Relaxed crystal structures

Mg4Cd8Zn4OTe15 (P1), relaxed in HSEsol:
{"group": "P1", "cell": {"a": 8.871, "b": 13.827, "c": 8.894, "alpha": 71.2, "beta": 90.06, "gamma": 108.41}, "sites": [["Mg", "1a", 0, 0, 0], ["Mg", "1a", 0.2434, 0.4691, 0.3339], ["Mg", "1a", 0.5078, 0.0207, 0.5067], ["Mg", "1a", 0.7544, 0.5042, 0.7502], ["Cd", "1a", -0.0005, -0.0016, 0.5158], ["Cd", "1a", 0.9277, 0.2778, 0.6202], ["Cd", "1a", 0.2468, 0.4794, 0.7284], ["Cd", "1a", 0.1322, 0.7373, 0.8899], ["Cd", "1a", 0.5076, 0.0211, -0.0151], ["Cd", "1a", 0.3728, 0.2572, 0.131], ["Cd", "1a", 0.7572, 0.5082, 0.2608], ["Cd", "1a", 0.6223, 0.7601, 0.3739], ["Zn", "1a", 0.3386, 0.2827, 0.6175], ["Zn", "1a", 0.6097, 0.7417, 0.8879], ["Zn", "1a", 0.8878, 0.2601, 0.1291], ["Zn", "1a", 0.1365, 0.7573, 0.3756], ["O", "1a", 0.2034, 0.3775, 0.5626], ["Te", "1a", 0.3099, 0.145, 0.459], ["Te", "1a", 0.1828, 0.3881, 0.069], ["Te", "1a", 0.8294, 0.1436, 0.4345], ["Te", "1a", 0.4487, 0.8773, 0.8155], ["Te", "1a", 0.5568, 0.6266, 0.6952], ["Te", "1a", 0.4333, 0.8943, 0.3113], ["Te", "1a", 0.0738, 0.6242, 0.673], ["Te", "1a", 0.6996, 0.3779, 0.0684], ["Te", "1a", 0.833, 0.1438, 0.9397], ["Te", "1a", 0.6691, 0.3704, 0.5745], ["Te", "1a", 0.3058, 0.146, 0.9141], ["Te", "1a", 0.9492, 0.8752, 0.317], ["Te", "1a", 0.0828, 0.6212, 0.2185], ["Te", "1a", 0.919, 0.857, 0.832], ["Te", "1a", 0.5453, 0.623, 0.1937]]}

Mg3Cd8Zn4SnTe16 (I-4), relaxed in HSEsol:
{"group": "I-4", "cell": {"a": 9.037, "c": 25.685}, "sites": [["Mg", "2a", 0, 0, 0], ["Mg", "2b", 0, 0, 0.5], ["Mg", "2c", 0, 0.5, 0.25], ["Cd", "4e", 0, 0, 0.2497], ["Cd", "4f", 0, 0.5, 0.5045], ["Cd", "8g", 0.2443, 0.2543, 0.123], ["Zn", "8g", 0.2442, 0.7451, 0.1228], ["Sn", "2d", 0, 0.5, 0.75], ["Te", "8g", 0.0114, 0.2443, 0.9344], ["Te", "8g", 0.0112, 0.2535, 0.4388], ["Te", "8g", 0.0117, 0.7475, 0.1858], ["Te", "8g", 0.0116, 0.7656, 0.6788]]}

PbMg3Cd8Zn4Te16 (I-4), relaxed in HSEsol:
{"group": "I-4", "cell": {"a": 9.048, "c": 25.682}, "sites": [["Pb", "2a", 0, 0, 0], ["Mg", "2b", 0, 0, 0.5], ["Mg", "2c", 0, 0.5, 0.25], ["Mg", "2d", 0, 0.5, 0.75], ["Cd", "4e", 0, 0, 0.2451], ["Cd", "4f", 0, 0.5, 0.0003], ["Cd", "8g", 0.2438, 0.2452, 0.3727], ["Zn", "8g", 0.2438, 0.7552, 0.3727], ["Te", "8g", 0.0114, 0.246, 0.6891], ["Te", "8g", 0.0114, 0.256, 0.1843], ["Te", "8g", 0.0115, 0.7317, 0.928], ["Te", "8g", 0.0116, 0.7525, 0.4358]]}

Mg4HgCd8Zn3Te16 (I-4), relaxed in HSEsol:
{"group": "I-4", "cell": {"a": 9.028, "c": 25.522}, "sites": [["Mg", "8g", 0.2465, 0.248, 0.3739], ["Hg", "2a", 0, 0, 0], ["Cd", "4e", 0, 0, 0.2476], ["Cd", "4f", 0, 0.5, 0.0003], ["Cd", "8g", 0.2461, 0.7531, 0.3738], ["Zn", "2b", 0, 0, 0.5], ["Zn", "2c", 0, 0.5, 0.25], ["Zn", "2d", 0, 0.5, 0.75], ["Te", "8g", 0.002, 0.2384, 0.4397], ["Te", "8g", 0.0018, 0.2498, 0.9356], ["Te", "8g", 0.0016, 0.7366, 0.1889], ["Te", "8g", 0.0026, 0.7412, 0.6912]]}

Mg4Cd8Zn4Te15S (P1), relaxed in HSEsol:
{"group": "P1", "cell": {"a": 8.92, "b": 14.09, "c": 8.94, "alpha": 71.5, "beta": 90.01, "gamma": 108.33}, "sites": [["Mg", "1a", 0, 0, 0], ["Mg", "1a", 0.2468, 0.4867, 0.2845], ["Mg", "1a", 0.503, 0.0082, 0.5028], ["Mg", "1a", 0.7523, 0.5023, 0.7506], ["Cd", "1a", -0.0003, -0.0007, 0.5067], ["Cd", "1a", 0.8965, 0.2619, 0.6225], ["Cd", "1a", 0.2486, 0.4912, 0.7412], ["Cd", "1a", 0.1283, 0.7451, 0.8807], ["Cd", "1a", 0.5031, 0.0083, -0.0062], ["Cd", "1a", 0.3745, 0.2519, 0.1277], ["Cd", "1a", 0.7532, 0.5038, 0.253], ["Cd", "1a", 0.6243, 0.7542, 0.3745], ["Zn", "1a", 0.3616, 0.2642, 0.6214], ["Zn", "1a", 0.6185, 0.7466, 0.8799], ["Zn", "1a", 0.8795, 0.2532, 0.127], ["Zn", "1a", 0.1297, 0.753, 0.3752], ["S", "1a", 0.1977, 0.3724, 0.5662], ["Te", "1a", 0.314, 0.1356, 0.4522], ["Te", "1a", 0.1773, 0.3765, 0.068], ["Te", "1a", 0.8192, 0.1349, 0.4286], ["Te", "1a", 0.448, 0.8737, 0.8134], ["Te", "1a", 0.5626, 0.6282, 0.6959], ["Te", "1a", 0.4279, 0.8805, 0.3143], ["Te", "1a", 0.0676, 0.6273, 0.6733], ["Te", "1a", 0.6983, 0.3737, 0.0648], ["Te", "1a", 0.8232, 0.1349, 0.9436], ["Te", "1a", 0.6731, 0.3724, 0.5689], ["Te", "1a", 0.3099, 0.1358, 0.9194], ["Te", "1a", 0.9482, 0.873, 0.3142], ["Te", "1a", 0.0738, 0.6262, 0.2052], ["Te", "1a", 0.922, 0.8654, 0.8229], ["Te", "1a", 0.5553, 0.6269, 0.1817]]}

Mg4Cd8Zn4Te15Se (P1), relaxed in HSEsol:
{"group": "P1", "cell": {"a": 8.945, "b": 14.144, "c": 8.959, "alpha": 71.54, "beta": 90.01, "gamma": 108.36}, "sites": [["Mg", "1a", 0, 0, 0], ["Mg", "1a", 0.2479, 0.4916, 0.2719], ["Mg", "1a", 0.5019, 0.005, 0.5018], ["Mg", "1a", 0.7515, 0.5016, 0.7506], ["Cd", "1a", -0.0003, -0.0005, 0.5043], ["Cd", "1a", 0.888, 0.2575, 0.6235], ["Cd", "1a", 0.2491, 0.4946, 0.745], ["Cd", "1a", 0.1271, 0.7469, 0.8785], ["Cd", "1a", 0.502, 0.0051, -0.0037], ["Cd", "1a", 0.3749, 0.2512, 0.1267], ["Cd", "1a", 0.7522, 0.5026, 0.2515], ["Cd", "1a", 0.6247, 0.7526, 0.3748], ["Zn", "1a", 0.3679, 0.2583, 0.623], ["Zn", "1a", 0.621, 0.748, 0.878], ["Zn", "1a", 0.8778, 0.2518, 0.1264], ["Zn", "1a", 0.128, 0.7519, 0.3751], ["Se", "1a", 0.1975, 0.3717, 0.5653], ["Te", "1a", 0.315, 0.1329, 0.4501], ["Te", "1a", 0.1761, 0.3742, 0.0677], ["Te", "1a", 0.8167, 0.1327, 0.427], ["Te", "1a", 0.4476, 0.8727, 0.8131], ["Te", "1a", 0.5641, 0.6285, 0.6963], ["Te", "1a", 0.4266, 0.8768, 0.3152], ["Te", "1a", 0.0657, 0.628, 0.6735], ["Te", "1a", 0.6979, 0.3727, 0.064], ["Te", "1a", 0.8207, 0.1327, 0.9449], ["Te", "1a", 0.6739, 0.3723, 0.5678], ["Te", "1a", 0.311, 0.1331, 0.9214], ["Te", "1a", 0.9479, 0.8723, 0.3135], ["Te", "1a", 0.0712, 0.6273, 0.202], ["Te", "1a", 0.9228, 0.8675, 0.8205], ["Te", "1a", 0.558, 0.6277, 0.1787]]}

SrMg3Cd8Zn4Te16 (I-4), relaxed in HSEsol:
{"group": "I-4", "cell": {"a": 9.057, "c": 25.742}, "sites": [["Sr", "2a", 0, 0, 0], ["Mg", "2b", 0, 0, 0.5], ["Mg", "2c", 0, 0.5, 0.25], ["Mg", "2d", 0, 0.5, 0.75], ["Cd", "4e", 0, 0, 0.244], ["Cd", "4f", 0, 0.5, 0.0008], ["Cd", "8g", 0.2429, 0.2437, 0.6277], ["Zn", "8g", 0.2425, 0.7566, 0.6278], ["Te", "8g", 0.0114, 0.2445, 0.3101], ["Te", "8g", 0.0113, 0.257, 0.816], ["Te", "8g", 0.0114, 0.752, 0.5641], ["Te", "8g", 0.0117, 0.7296, 0.0736]]}

Mg4Cd8Zn3BeTe16 (I-4), relaxed in HSEsol:
{"group": "I-4", "cell": {"a": 8.946, "c": 25.293}, "sites": [["Mg", "8g", 0.2458, 0.2531, 0.6263], ["Cd", "4e", 0, 0, 0.2502], ["Cd", "4f", 0, 0.5, 0.003], ["Cd", "8g", 0.2454, 0.746, 0.6264], ["Zn", "2a", 0, 0, 0], ["Zn", "2b", 0, 0, 0.5], ["Zn", "2c", 0, 0.5, 0.25], ["Be", "2d", 0, 0.5, 0.75], ["Te", "8g", 0.002, 0.2613, 0.1892], ["Te", "8g", 0.0023, 0.2744, 0.6938], ["Te", "8g", 0.0025, 0.759, 0.9403], ["Te", "8g", 0.0016, 0.7647, 0.4373]]}
